Relaxed structures from a DFT study of an O vacancy near the interface of orthorhombic Hf0.5Zr0.5O2(100) on amorphous SiO2

They can include metastable forms and reference structures, such as a clean host or a free molecule. Learned potentials proposed many of the starting structures, and made any amorphous part.

A periodic cell (Hf25O173Si37Zr25, charge +2), relaxed in r2SCAN:
260
Lattice="11.3069 0 0 0.0483 11.343 0 0 0 25.8547" pbc="T T T"
O 11.172 10.293 0.023
O 6.721 1.077 0.155
O 2.85 6.018 0.17
O 4.92 7.668 0.213
O 7.244 8.839 0.246
O 9.296 1.889 0.282
O 0.311 6.771 0.319
O 4.859 4.112 0.413
O 2.435 10.929 0.362
Zr 2.431 1.849 0.925
Zr 9.105 4.12 0.928
Hf 1.073 4.963 0.903
Hf 3.54 9.301 1.029
Zr 11.29 8.616 1.154
Zr 6.83 10.698 1.247
Zr 4.638 5.854 1.266
Hf 10.467 0.62 1.417
Hf 5.915 2.779 1.351
Hf 8.227 7.405 1.384
O 8.798 10.737 1.734
O 4.258 1.589 1.766
O 10.911 3.693 1.821
O 6.585 6.204 1.856
O 1.849 8.452 1.884
O 0.942 1.1 2.447
O 7.695 3.328 2.428
O 2.037 3.428 2.435
O 5.331 10.094 2.398
O 9.919 7.931 2.542
O 8.895 5.617 2.585
O 6.498 1.028 2.742
O 3.248 5.599 2.679
O 4.161 7.936 2.651
O 11.046 10.239 2.674
O 0.716 6.124 2.945
O 5.304 4.006 3.027
O 7.492 8.672 2.969
O 3.018 10.731 3.02
O 9.793 1.623 3.11
Zr 4.605 0.513 3.591
Zr 0.276 2.863 3.593
Zr 7.059 5.12 3.635
Zr 2.421 7.332 3.593
Zr 9.271 9.705 3.69
Hf 5.652 8.596 3.939
Hf 7.958 1.826 4.002
Hf 3.44 4.085 4.009
Hf 10.312 6.308 3.992
Hf 1.264 10.893 3.954
O 3.497 1.99 4.45
O 10.342 4.249 4.522
O 5.825 6.535 4.48
O 1.262 8.803 4.509
O 8.111 11.113 4.529
O 0.521 1.288 5.011
O 5.078 10.345 5.018
O 7.312 3.568 5.071
O 2.763 5.824 5.134
O 9.586 8.1 5.05
O 1.685 3.57 5.24
O 8.473 5.843 5.229
O 6.196 1.308 5.338
O 3.954 8.093 5.271
O 10.718 10.39 5.258
O 4.696 4.258 5.74
O 0.185 6.529 5.731
O 6.978 8.819 5.674
O 2.482 11.087 5.719
O 9.178 2.035 5.774
Zr 0.09 8.636 6.243
Zr 2.337 1.809 6.255
Zr 9.129 4.102 6.28
Zr 4.584 6.353 6.266
Zr 6.865 10.892 6.264
Hf 10.378 0.635 6.557
Hf 5.89 2.882 6.648
Hf 1.38 5.153 6.648
Hf 8.143 7.444 6.572
Hf 3.667 9.687 6.589
O 6.441 6.26 7.14
O 4.166 1.755 7.179
O 10.964 3.997 7.199
O 1.931 8.58 7.156
O 8.688 10.856 7.183
O 0.817 1.154 7.56
O 5.413 10.236 7.638
O 7.652 3.45 7.742
O 3.158 5.671 7.705
O 9.902 7.982 7.654
O 11.052 10.236 7.812
O 2.029 3.404 7.937
O 8.81 5.703 7.863
O 4.28 7.995 7.892
O 6.554 1.17 7.995
O 7.526 8.575 8.343
O 0.765 6.305 8.379
O 3.085 10.843 8.387
O 9.797 1.761 8.477
O 5.282 3.972 8.468
Zr 4.757 0.63 8.942
Zr 0.204 2.881 8.928
Zr 6.963 5.251 8.897
Zr 2.508 7.483 8.888
Zr 9.23 9.771 8.872
Hf 1.219 10.875 9.074
Hf 10.21 6.474 9.181
Hf 7.959 1.934 9.333
Hf 3.459 4.064 9.284
Hf 5.713 8.697 9.283
O 5.647 6.567 9.742
O 1.292 8.876 9.714
O 10.429 4.413 9.946
O 3.613 2.037 9.951
O 8.327 11.302 10.009
O 0.843 1.251 10.061
O 2.743 5.823 10.25
O 5.225 10.453 10.22
O 9.603 8.209 10.254
O 7.286 3.708 10.428
O 8.423 5.998 10.429
O 10.765 10.478 10.36
O 6.227 1.417 10.647
O 1.648 3.553 10.576
O 3.898 8.203 10.627
O 7.032 8.95 10.946
O 0.03 6.645 11.037
O 9.156 2.255 11.216
O 4.576 4.291 11.274
O 2.541 11.045 11.379
Zr 2.324 1.671 11.533
Zr 9.026 4.324 11.539
Zr 4.444 6.4 11.494
Zr 0.118 8.77 11.463
Hf 1.182 5.212 11.606
Hf 9.967 0.43 11.697
Zr 6.78 10.914 11.695
Hf 8.256 7.604 11.874
Hf 5.952 2.948 11.972
O 6.38 6.472 12.184
O 1.763 8.427 12.365
Hf 3.391 9.502 12.408
O 0.281 1.563 12.492
O 10.918 4.163 12.642
O 8.499 11.004 12.603
O 4.087 1.872 12.818
O 2.52 6.063 12.826
O 9.912 8.222 12.923
O 8.779 5.848 13.035
O 10.989 10.39 12.996
O 5.057 10.708 13.054
O 7.338 3.911 13.212
O 6.445 1.375 13.264
O 1.88 3.243 13.332
O 4.562 7.698 13.294
Si 0.242 2.876 13.397
O 7.235 8.422 13.518
Si 6.116 7.305 13.614
Si 4.997 0.845 13.763
Si 10.382 9.307 14.072
Si 7.788 5.188 14.181
O 2.776 9.895 14.274
Si 2.654 6.112 14.471
O 3.8 4.879 14.596
O 6.526 6.126 14.669
O 10.988 2.584 14.83
Si 2.538 3.834 14.77
O 0.37 8.68 14.813
O 1.486 5.065 15.045
Si 1.919 8.946 15.245
O 9.248 9.604 15.178
O 4.678 0.959 15.347
O 2.647 7.466 15.282
O 8.671 4.956 15.505
O 2.706 2.571 15.702
O 0.292 0.239 15.997
Si 10.973 1.711 16.202
Si 4.053 2.012 16.436
O 9.5 7.326 16.43
O 9.416 1.564 16.577
O 4.992 3.321 16.612
Si 9.215 8.914 16.67
Si 9.373 5.749 16.761
O 1.785 9.54 16.753
O 10.753 4.976 17.083
Si 0.533 10.47 17.196
O 0.461 2.594 17.295
O 7.444 3.111 17.318
O 10.463 9.623 17.443
O 7.792 9.115 17.463
Si 6.021 3.658 17.823
O 3.682 1.447 17.9
Si 8.62 2.162 17.853
Si 11.025 3.768 18.14
O 8.602 5.585 18.149
O 6.08 5.221 18.247
O 0.854 11.329 18.523
O 7.992 0.927 18.66
O 9.673 3.056 18.713
Si 7.069 8.909 18.938
O 5.569 2.77 19.091
Si 7.345 5.838 19.1
O 5.444 9.009 19.168
O 0.634 4.273 19.342
Si 4.266 1.861 19.383
O 7.364 7.404 19.411
O 1.189 6.874 19.669
O 7.731 9.988 19.939
Si 8.402 0.084 19.976
Si 0.276 10.946 19.99
O 10.027 11.252 20.044
O 4.727 0.531 20.142
O 0.518 9.369 20.096
O 3.293 2.664 20.412
Si 1.115 5.407 20.362
O 3.046 8.667 20.354
O 7.489 5.047 20.494
Si 1.506 8.204 20.552
Si 4.647 8.747 20.583
O 2.599 5.105 20.896
O 0.937 0.452 21.144
O 7.978 0.945 21.248
O 5.059 4.412 21.196
O 5.16 7.407 21.341
Si 3.554 3.935 21.423
Si 4.672 0.127 21.716
Si 6.554 4.615 21.739
O 0.154 5.482 21.669
O 4.996 9.893 21.679
O 1.07 7.9 22.088
O 3.242 0.425 22.346
O 7.127 3.239 22.331
Si 7.209 1.642 22.446
Si 1.673 0.662 22.547
O 5.749 0.969 22.577
Si 0.431 6.593 22.821
O 6.467 5.766 22.88
Si 5.435 7.018 22.891
O 3.367 3.702 23.024
O 1.389 2.142 23.142
O 4.054 6.692 23.658
O 10.378 6.77 23.67
O 6.146 8.229 23.73
O 1.219 10.927 23.663
O 8.092 1.38 23.786
O 1.578 6.185 23.877
Si 2.506 2.86 24.107
Si 2.789 6.943 24.66
O 3.311 1.744 24.946
O 2.61 8.473 25.168
Si 5.866 8.687 25.232
Si 1.129 11.115 25.245
Si 7.922 1.906 25.273
Si 10.17 6.447 25.254
O 1.867 3.589 25.47
O 10.666 4.79 25.5
O 7.428 3.409 25.638
O 5.196 10.114 25.622
O 0.589 1.242 25.777
O 8.627 5.904 25.817
O 9.669 7.998 25.842

A periodic cell (Hf25O173Si37Zr25, charge +2), relaxed in r2SCAN:
260
Lattice="11.3069 0 0 0.0483 11.343 0 0 0 25.8547" pbc="T T T"
O 9.669 8.004 0.021
O 11.189 10.286 0.028
O 6.744 1.062 0.118
O 2.854 6.019 0.18
O 4.923 7.657 0.222
O 9.308 1.873 0.262
O 0.315 6.775 0.34
O 7.244 8.832 0.258
O 4.869 4.11 0.414
O 2.448 10.935 0.383
Zr 2.433 1.849 0.939
Zr 9.107 4.114 0.93
Hf 1.073 4.965 0.924
Hf 3.549 9.309 1.065
Zr 11.294 8.618 1.179
Zr 6.837 10.701 1.248
Hf 5.923 2.768 1.342
Zr 4.639 5.846 1.282
Hf 10.468 0.615 1.424
Hf 8.226 7.402 1.408
O 8.803 10.727 1.737
O 4.264 1.579 1.767
O 10.913 3.681 1.824
O 6.584 6.197 1.869
O 1.854 8.447 1.902
O 7.696 3.319 2.422
O 2.035 3.419 2.447
O 5.337 10.087 2.404
O 0.943 1.092 2.463
O 8.896 5.606 2.589
O 9.925 7.923 2.565
O 6.505 1.022 2.728
O 3.247 5.587 2.696
O 4.163 7.924 2.661
O 11.046 10.237 2.687
O 5.3 3.988 3.027
O 0.717 6.107 2.955
O 7.495 8.659 2.985
O 3.02 10.718 3.036
O 9.793 1.616 3.113
Zr 4.614 0.508 3.603
Zr 0.274 2.852 3.607
Zr 7.055 5.107 3.642
Zr 2.424 7.32 3.61
Zr 9.275 9.694 3.71
Hf 7.958 1.812 4.008
Hf 3.438 4.068 4.024
Hf 10.31 6.294 4.006
Hf 5.653 8.585 3.952
Hf 1.264 10.884 3.973
O 3.486 1.97 4.46
O 10.336 4.229 4.528
O 5.816 6.52 4.487
O 1.257 8.791 4.519
O 8.097 11.099 4.528
O 0.514 1.28 5.041
O 5.068 10.331 5.024
O 7.307 3.549 5.071
O 9.583 8.086 5.065
O 2.755 5.809 5.157
O 8.467 5.825 5.223
O 6.178 1.292 5.326
O 1.686 3.552 5.264
O 3.944 8.079 5.271
O 10.716 10.379 5.273
O 4.688 4.242 5.745
O 0.179 6.506 5.744
O 6.969 8.803 5.683
O 2.463 11.072 5.742
O 9.17 2.006 5.781
Zr 2.318 1.792 6.284
Zr 9.119 4.08 6.287
Zr 4.57 6.341 6.276
Zr 0.09 8.62 6.261
Zr 6.86 10.877 6.27
Hf 10.383 0.623 6.592
Hf 8.139 7.421 6.577
Hf 3.648 9.665 6.6
Hf 5.87 2.861 6.653
Hf 1.369 5.134 6.677
O 6.428 6.237 7.13
O 4.15 1.722 7.183
O 10.958 3.966 7.201
O 1.931 8.534 7.163
O 8.694 10.82 7.183
O 0.826 1.141 7.627
O 5.395 10.219 7.637
O 7.629 3.42 7.736
O 9.903 7.952 7.661
O 3.155 5.65 7.751
O 8.789 5.681 7.84
O 11.072 10.215 7.829
O 4.277 7.97 7.883
O 6.547 1.131 7.972
O 2.004 3.4 8.002
O 7.525 8.543 8.343
O 0.76 6.271 8.392
O 3.062 10.811 8.412
O 9.791 1.721 8.472
O 5.238 3.936 8.47
Zr 4.749 0.603 8.933
Zr 6.931 5.229 8.888
Zr 2.513 7.455 8.91
Zr 9.24 9.721 8.867
Zr 0.179 2.885 8.976
Hf 1.206 10.868 9.143
Hf 10.201 6.406 9.182
Hf 7.953 1.9 9.316
Hf 3.431 4.092 9.348
Hf 5.706 8.664 9.278
O 5.635 6.54 9.728
O 1.29 8.845 9.728
O 10.258 4.328 9.853
O 3.551 2.007 9.966
O 8.309 11.258 9.995
O 0.724 1.242 10.178
O 5.224 10.428 10.205
O 2.727 5.849 10.35
O 9.614 8.149 10.258
O 7.245 3.666 10.409
O 8.367 5.978 10.405
O 10.746 10.39 10.357
O 6.183 1.383 10.596
O 3.912 8.204 10.601
O 1.584 3.582 10.72
O 7.017 8.912 10.947
O 11.3 6.528 11.029
O 9.092 2.182 11.205
O 4.592 4.258 11.226
O 2.467 11.005 11.357
Zr 2.319 1.668 11.52
Zr 8.968 4.285 11.492
Zr 4.443 6.416 11.533
Zr 0.124 8.65 11.463
Hf 9.944 0.363 11.666
Zr 6.77 10.885 11.658
Hf 5.924 2.917 11.928
Hf 1.268 5.329 11.891
Hf 8.247 7.567 11.862
O 6.364 6.478 12.199
O 1.822 8.158 12.313
Hf 3.354 9.452 12.402
O 10.753 4.026 12.579
O 8.503 10.908 12.579
O 0.141 1.419 12.725
O 4.057 1.835 12.843
O 9.898 8.143 12.926
O 11.011 10.278 12.93
O 8.716 5.798 13.003
O 5.018 10.669 13.018
O 3.063 5.752 13.052
O 6.448 1.304 13.189
O 7.233 3.883 13.229
O 4.612 7.86 13.246
Si 0.173 2.857 13.325
O 1.806 3.27 13.335
O 7.288 8.394 13.544
Si 6.107 7.349 13.614
Si 5.008 0.796 13.731
O 0.739 5.895 13.78
Si 10.334 9.271 14.033
Si 7.708 5.182 14.146
O 2.671 9.867 14.233
Si 2.187 6.121 14.424
O 6.441 6.119 14.655
O 0.289 8.711 14.865
O 0.249 2.852 15.014
Si 1.95 3.393 15.001
O 9.205 9.645 15.13
Si 1.849 8.93 15.245
O 4.813 0.894 15.342
O 2.512 7.433 15.277
O 2.399 4.829 15.462
O 8.618 4.977 15.469
O 2.676 2.179 15.667
O 0.283 0.319 16.031
Si 11.089 1.801 16.32
Si 4.101 1.9 16.411
O 9.495 1.856 16.405
O 9.459 7.365 16.397
O 4.895 3.317 16.545
Si 9.162 8.956 16.616
Si 9.338 5.785 16.696
O 1.747 9.573 16.747
O 10.738 4.997 16.999
O 7.375 3.108 17.208
Si 0.493 10.485 17.199
O 0.527 2.674 17.444
O 7.734 9.159 17.396
O 10.399 9.677 17.412
Si 8.613 2.249 17.738
Si 5.962 3.688 17.73
O 3.764 1.374 17.9
O 6.066 5.251 18.136
O 8.597 5.601 18.103
Si 10.977 3.88 18.167
O 0.741 0.019 18.523
O 8.129 0.923 18.497
O 9.616 3.135 18.66
Si 7.036 8.958 18.884
O 5.564 2.826 19.032
Si 7.313 5.869 19.023
O 5.421 9.07 19.17
O 7.326 7.439 19.321
Si 4.303 1.875 19.374
O 0.526 4.415 19.378
O 1.243 6.948 19.712
Si 8.401 0.145 19.902
O 7.735 10.047 19.851
Si 0.256 10.984 20.014
O 0.489 9.405 20.097
O 10.014 11.315 20.121
O 4.812 0.59 20.171
O 3.297 2.674 20.375
O 7.439 5.088 20.42
Si 1.106 5.491 20.405
O 3.039 8.793 20.405
Si 1.512 8.285 20.595
Si 4.648 8.817 20.601
O 2.572 5.092 20.905
O 7.878 1.05 21.11
O 0.962 0.469 21.151
O 5.04 4.425 21.174
O 5.133 7.457 21.34
Si 3.543 3.931 21.416
Si 4.711 0.177 21.743
Si 6.539 4.658 21.695
O 0.141 5.576 21.698
O 5.049 9.945 21.696
O 1.065 7.984 22.128
O 3.263 0.46 22.335
O 7.144 3.3 22.294
Si 7.221 1.704 22.407
Si 1.694 0.676 22.561
O 5.769 1.026 22.615
O 6.465 5.809 22.831
Si 0.43 6.671 22.86
Si 5.424 7.051 22.887
O 3.373 3.692 23.016
O 1.391 2.153 23.151
O 8.13 1.429 23.728
O 4.055 6.703 23.66
O 10.375 6.821 23.704
O 6.139 8.247 23.737
O 1.254 10.934 23.673
O 1.583 6.229 23.887
Si 2.511 2.868 24.12
Si 2.802 6.961 24.683
O 3.314 1.748 24.952
Si 7.94 1.903 25.241
O 2.623 8.489 25.189
Si 5.864 8.684 25.248
Si 10.17 6.457 25.281
Si 1.147 11.112 25.258
O 1.873 3.597 25.478
O 10.671 4.8 25.508
O 7.441 3.401 25.625
O 5.195 10.111 25.638
O 0.6 1.238 25.786
O 8.628 5.905 25.828

A periodic cell (Hf25O173Si37Zr25, charge +2), relaxed in r2SCAN:
260
Lattice="11.3069 0 0 0.0483 11.343 0 0 0 25.8547" pbc="T T T"
O 11.162 10.266 0.026
O 2.865 5.99 0.113
O 6.696 1.077 0.204
O 4.946 7.649 0.217
O 7.26 8.835 0.237
O 9.28 1.892 0.307
O 0.339 6.765 0.273
O 2.428 10.894 0.348
O 4.838 4.085 0.409
Zr 2.415 1.826 0.926
Zr 9.105 4.117 0.939
Hf 1.091 4.961 0.899
Hf 3.542 9.262 0.983
Zr 11.276 8.587 1.153
Zr 4.629 5.829 1.252
Zr 6.81 10.676 1.258
Hf 10.454 0.602 1.419
Hf 5.895 2.772 1.376
Hf 8.218 7.388 1.365
O 8.782 10.735 1.738
O 4.234 1.587 1.781
O 10.913 3.697 1.826
O 6.583 6.182 1.84
O 1.853 8.431 1.838
O 7.683 3.319 2.444
O 2.024 3.403 2.437
O 5.301 10.082 2.392
O 0.921 1.09 2.456
O 9.891 7.927 2.532
O 3.188 5.586 2.621
O 8.887 5.611 2.581
O 4.146 7.924 2.667
O 11.034 10.226 2.674
O 6.467 1.021 2.77
O 0.69 6.151 2.921
O 5.282 4.035 3.014
O 7.469 8.67 2.957
O 2.992 10.736 3.033
O 9.784 1.613 3.112
Zr 4.572 0.498 3.602
Zr 0.252 2.854 3.592
Zr 7.057 5.119 3.629
Zr 2.393 7.331 3.574
Zr 9.252 9.708 3.683
Hf 5.638 8.596 3.947
Hf 7.946 1.816 4.01
Hf 3.421 4.085 3.978
Hf 10.295 6.316 3.989
Hf 1.245 10.895 3.965
O 3.503 2.001 4.464
O 10.331 4.26 4.506
O 5.823 6.533 4.471
O 1.25 8.808 4.487
O 8.091 11.103 4.522
O 0.515 1.294 5.047
O 9.576 8.108 5.045
O 5.064 10.343 5.028
O 7.298 3.571 5.063
O 2.762 5.823 5.091
O 1.674 3.571 5.215
O 8.46 5.854 5.236
O 3.984 8.082 5.335
O 10.707 10.403 5.265
O 6.21 1.305 5.381
O 4.692 4.27 5.72
O 0.183 6.544 5.707
O 6.976 8.828 5.677
O 2.479 11.094 5.727
O 9.177 2.037 5.758
Zr 0.063 8.664 6.236
Zr 2.324 1.819 6.258
Zr 9.117 4.1 6.271
Zr 4.597 6.319 6.252
Zr 6.868 10.882 6.28
Hf 10.381 0.654 6.594
Hf 1.373 5.151 6.593
Hf 8.144 7.464 6.581
Hf 3.657 9.695 6.616
Hf 5.894 2.896 6.654
O 10.966 4.002 7.147
O 1.918 8.554 7.098
O 4.143 1.807 7.186
O 6.427 6.318 7.154
O 8.692 10.867 7.17
O 0.834 1.189 7.643
O 9.9 8.002 7.65
O 7.645 3.483 7.715
O 3.139 5.699 7.676
O 5.403 10.264 7.654
O 2.037 3.435 7.908
O 8.808 5.741 7.87
O 11.056 10.267 7.853
O 6.488 1.247 8.061
O 4.212 8.082 8.074
O 0.745 6.292 8.331
O 9.786 1.791 8.412
O 5.284 4.059 8.44
O 7.519 8.601 8.379
O 3.044 10.889 8.363
Zr 2.38 7.471 8.817
Zr 4.682 0.668 8.929
Zr 0.198 2.945 8.903
Zr 6.986 5.29 8.892
Zr 9.239 9.792 8.903
Hf 10.216 6.51 9.195
Hf 1.202 10.972 9.178
Hf 7.988 1.929 9.336
Hf 3.468 4.121 9.273
Hf 5.729 8.769 9.346
O 1.252 8.886 9.664
O 10.401 4.469 9.818
O 5.71 6.664 9.799
O 8.193 11.267 9.869
O 3.617 2.085 10.007
O 0.613 1.362 10.231
O 5.265 10.571 10.243
O 7.413 3.76 10.349
O 2.849 5.926 10.279
O 9.662 8.209 10.271
O 8.44 6.055 10.448
O 10.71 10.524 10.441
O 1.632 3.675 10.48
O 6.366 1.518 10.877
O 7.11 8.958 11.042
O 2.276 11.032 11.042
O 9.315 2.289 11.094
O 0.162 6.615 11.078
O 4.227 8.404 11.08
O 4.709 4.356 11.168
Zr 9.161 4.335 11.451
Zr 4.535 6.474 11.5
Zr 0.163 8.791 11.466
Zr 2.247 1.76 11.576
Hf 1.357 5.203 11.738
Zr 6.914 10.917 11.655
Hf 10.247 0.618 11.82
Hf 8.291 7.572 11.94
Hf 6.111 3.174 11.964
O 6.402 6.297 12.328
O 1.863 8.604 12.299
Hf 3.34 9.902 12.359
O 8.514 0.055 12.573
O 10.956 4.188 12.595
O 0.468 1.801 12.783
O 2.649 3.428 12.877
O 2.728 6.174 12.89
O 9.919 8.332 12.909
O 8.916 5.837 13.021
O 3.259 0.682 13.066
O 11.052 10.478 13.059
O 5.418 10.774 13.126
O 7.743 3.724 13.185
O 5.37 2.121 13.424
Si 0.028 3.066 13.734
O 7.292 8.159 13.699
Si 4.686 0.729 13.884
Si 6.316 6.932 13.866
O 4.708 7.155 13.989
Si 10.425 9.375 14.089
Si 8.154 4.979 14.196
O 2.973 9.686 14.327
Si 3.29 6.43 14.417
Si 2.603 3.664 14.499
O 10.302 2.333 14.718
O 1.015 3.968 14.652
O 6.82 5.714 14.799
O 0.406 8.708 14.784
O 3.484 4.938 14.984
O 9.262 9.646 15.165
Si 1.948 8.903 15.279
O 2.866 2.402 15.432
O 2.48 7.353 15.413
O 4.688 0.683 15.511
O 9.133 4.844 15.455
O 0.186 0.23 15.934
Si 10.714 1.633 16.149
Si 4.062 1.905 16.405
O 9.534 7.343 16.378
O 5.043 3.193 16.544
Si 9.222 8.927 16.644
O 1.783 9.601 16.735
Si 9.529 5.775 16.761
O 9.309 1.318 16.852
O 0.309 2.639 17.05
Si 0.507 10.507 17.159
O 10.924 5.15 17.262
O 7.465 3.097 17.385
O 7.785 9.104 17.409
O 10.469 9.613 17.43
Si 5.993 3.607 17.786
O 3.556 1.504 17.891
Si 8.601 2.167 18.03
O 8.554 5.55 17.995
Si 11.098 3.766 18.107
O 6.035 5.187 18.169
O 0.775 0.049 18.474
O 9.73 3.116 18.72
Si 7.069 8.872 18.884
O 7.915 1.089 18.992
Si 7.326 5.795 18.987
O 5.491 2.764 19.064
O 5.449 8.966 19.137
O 0.787 4.133 19.314
O 7.372 7.357 19.315
Si 4.189 1.858 19.363
O 1.22 6.8 19.616
O 7.74 9.933 19.888
Si 0.303 10.918 19.938
O 0.621 9.349 19.96
O 10.042 11.16 19.994
Si 8.421 0.007 20.078
O 4.643 0.499 20.084
Si 1.177 5.333 20.32
O 7.485 4.999 20.378
O 3.085 8.571 20.367
O 3.263 2.637 20.453
Si 1.526 8.145 20.486
Si 4.683 8.704 20.571
O 2.658 5.104 20.905
O 0.932 0.402 21.129
O 5.092 4.329 21.222
O 5.239 7.381 21.33
Si 3.573 3.906 21.446
O 8.087 0.639 21.498
O 0.188 5.418 21.613
O 5.03 9.88 21.637
Si 4.652 0.108 21.663
Si 6.615 4.548 21.665
O 0.998 7.88 22.002
O 7.252 3.158 22.172
O 3.234 0.354 22.344
Si 1.668 0.618 22.535
O 5.717 1.009 22.486
Si 7.229 1.575 22.452
O 6.551 5.701 22.815
Si 0.434 6.552 22.758
Si 5.509 6.95 22.869
O 3.362 3.685 23.044
O 1.395 2.103 23.129
O 4.125 6.621 23.635
O 10.392 6.706 23.637
O 6.2 8.16 23.733
O 1.196 10.9 23.66
O 8.025 1.388 23.848
O 1.616 6.189 23.793
Si 2.496 2.828 24.108
Si 2.831 6.906 24.598
O 3.297 1.713 24.952
O 2.677 8.441 25.105
Si 10.184 6.421 25.229
Si 5.888 8.658 25.216
Si 1.115 11.089 25.24
Si 7.89 1.912 25.324
O 1.853 3.561 25.47
O 10.674 4.774 25.508
O 5.213 10.087 25.596
O 7.403 3.416 25.676
O 0.575 1.214 25.779
O 8.633 5.885 25.802
O 9.678 7.968 25.82
